Relaxed crystal structures

CrGe4 (P4/mmm), relaxed in r2SCAN:
{"group": "P4/mmm", "cell": {"a": 2.786, "c": 11.372}, "sites": [["Cr", "1a", 0, 0, 0], ["Ge", "2h", 0.5, 0.5, 0.1488], ["Ge", "2h", 0.5, 0.5, 0.3733]]}

CrGe4 (Im-3m), relaxed in r2SCAN:
{"group": "Im-3m", "cell": {"a": 5.72}, "sites": [["Cr", "2a", 0, 0, 0], ["Ge", "8c", 0.25, 0.25, 0.25]]}

CrGe4 (C2), relaxed in r2SCAN:
{"group": "C2", "cell": {"a": 11.006, "b": 6.168, "c": 8.14, "beta": 91.89}, "sites": [["Cr", "2a", 0, 0, 0], ["Cr", "4c", 0.1586, 0.4996, 0.3252], ["Ge", "2b", 0, 0.3573, 0.5], ["Ge", "2b", 0, 0.7748, 0.5], ["Ge", "4c", 0.0226, 0.3457, 0.8365], ["Ge", "4c", 0.1246, 0.9552, 0.7405], ["Ge", "4c", 0.1316, 0.667, 0.0339], ["Ge", "4c", 0.2018, 0.1103, 0.1757], ["Ge", "4c", 0.2475, 0.3478, 0.5915]]}

CrGe4 (I4/mmm), relaxed in r2SCAN:
{"group": "I4/mmm", "cell": {"a": 3.965, "c": 11.413}, "sites": [["Cr", "2a", 0, 0, 0], ["Ge", "8g", 0, 0.5, 0.1408]]}

CrGe4 (Pmma), relaxed in r2SCAN:
{"group": "Pmma", "cell": {"a": 4.068, "b": 4.069, "c": 102.022}, "sites": [["Ge", "2e", 0.25, 0, 0.0069], ["Ge", "2f", 0.25, 0.5, 0.0207], ["Ge", "2f", 0.75, 0.5, 0.0344], ["Ge", "2e", 0.75, 0, 0.0482], ["Ge", "2e", 0.25, 0, 0.062], ["Ge", "2f", 0.25, 0.5, 0.0757], ["Ge", "2f", 0.75, 0.5, 0.0895], ["Ge", "2e", 0.75, 0, 0.1033], ["Ge", "2e", 0.25, 0, 0.117], ["Ge", "2f", 0.25, 0.5, 0.1308], ["Ge", "2f", 0.75, 0.5, 0.1446], ["Ge", "2e", 0.75, 0, 0.1584], ["Ge", "2e", 0.25, 0, 0.1721], ["Ge", "2f", 0.25, 0.5, 0.1859], ["Ge", "2f", 0.75, 0.5, 0.1997], ["Ge", "2e", 0.75, 0, 0.2134], ["Ge", "2e", 0.25, 0, 0.2272], ["Ge", "2f", 0.25, 0.5, 0.241], ["Ge", "2f", 0.75, 0.5, 0.2548], ["Ge", "2e", 0.75, 0, 0.2685], ["Ge", "2e", 0.25, 0, 0.2823], ["Ge", "2f", 0.25, 0.5, 0.2961], ["Ge", "2f", 0.75, 0.5, 0.3098], ["Ge", "2e", 0.75, 0, 0.3236], ["Ge", "2e", 0.25, 0, 0.3374], ["Ge", "2f", 0.25, 0.5, 0.3512], ["Ge", "2f", 0.75, 0.5, 0.3649], ["Ge", "2e", 0.75, 0, 0.3787], ["Ge", "2e", 0.25, 0, 0.3925], ["Ge", "2f", 0.25, 0.5, 0.4063], ["Ge", "2f", 0.75, 0.5, 0.4199], ["Ge", "2e", 0.75, 0, 0.4338], ["Cr", "2e", 0.25, 0, 0.4491], ["Cr", "2f", 0.75, 0.5, 0.4488], ["Cr", "2f", 0.25, 0.5, 0.4634], ["Cr", "2e", 0.75, 0, 0.4633], ["Cr", "2e", 0.25, 0, 0.4782], ["Cr", "2f", 0.75, 0.5, 0.478], ["Cr", "2f", 0.25, 0.5, 0.4928], ["Cr", "2e", 0.75, 0, 0.4926]]}

CrGe4 (P-3m1), relaxed in r2SCAN:
{"group": "P-3m1", "cell": {"a": 4.054, "c": 118.265}, "sites": [["Ge", "2d", "1/3", "2/3", 0.0034], ["Ge", "2d", "1/3", "2/3", 0.0242], ["Ge", "2c", 0, 0, 0.031], ["Ge", "2c", 0, 0, 0.0518], ["Ge", "2d", "2/3", "1/3", 0.0586], ["Ge", "2d", "2/3", "1/3", 0.0795], ["Ge", "2d", "1/3", "2/3", 0.0863], ["Ge", "2d", "1/3", "2/3", 0.1071], ["Ge", "2c", 0, 0, 0.1139], ["Ge", "2c", 0, 0, 0.1347], ["Ge", "2d", "2/3", "1/3", 0.1415], ["Ge", "2d", "2/3", "1/3", 0.1623], ["Ge", "2d", "1/3", "2/3", 0.1691], ["Ge", "2d", "1/3", "2/3", 0.1899], ["Ge", "2c", 0, 0, 0.1967], ["Ge", "2c", 0, 0, 0.2175], ["Ge", "2d", "2/3", "1/3", 0.2243], ["Ge", "2d", "2/3", "1/3", 0.2451], ["Ge", "2d", "1/3", "2/3", 0.252], ["Ge", "2d", "1/3", "2/3", 0.2728], ["Ge", "2c", 0, 0, 0.2796], ["Ge", "2c", 0, 0, 0.3004], ["Ge", "2d", "2/3", "1/3", 0.3072], ["Ge", "2d", "2/3", "1/3", 0.328], ["Ge", "2d", "1/3", "2/3", 0.3348], ["Ge", "2d", "1/3", "2/3", 0.3556], ["Ge", "2c", 0, 0, 0.3624], ["Ge", "2c", 0, 0, 0.3832], ["Ge", "2d", "2/3", "1/3", 0.39], ["Ge", "2d", "2/3", "1/3", 0.4108], ["Ge", "2d", "1/3", "2/3", 0.4176], ["Ge", "2d", "1/3", "2/3", 0.4384], ["Cr", "2c", 0, 0, 0.4465], ["Cr", "2d", "2/3", "1/3", 0.4513], ["Cr", "2d", "1/3", "2/3", 0.4604], ["Cr", "2c", 0, 0, 0.4671], ["Cr", "2d", "2/3", "1/3", 0.4745], ["Cr", "2d", "1/3", "2/3", 0.4818], ["Cr", "2c", 0, 0, 0.489], ["Cr", "2d", "2/3", "1/3", 0.4964]]}

CrGe4 (Cmmm), relaxed in r2SCAN:
{"group": "Cmmm", "cell": {"a": 5.618, "b": 11.062, "c": 2.787}, "sites": [["Cr", "2a", 0, 0, 0], ["Ge", "8q", 0.2226, 0.363, 0.5]]}
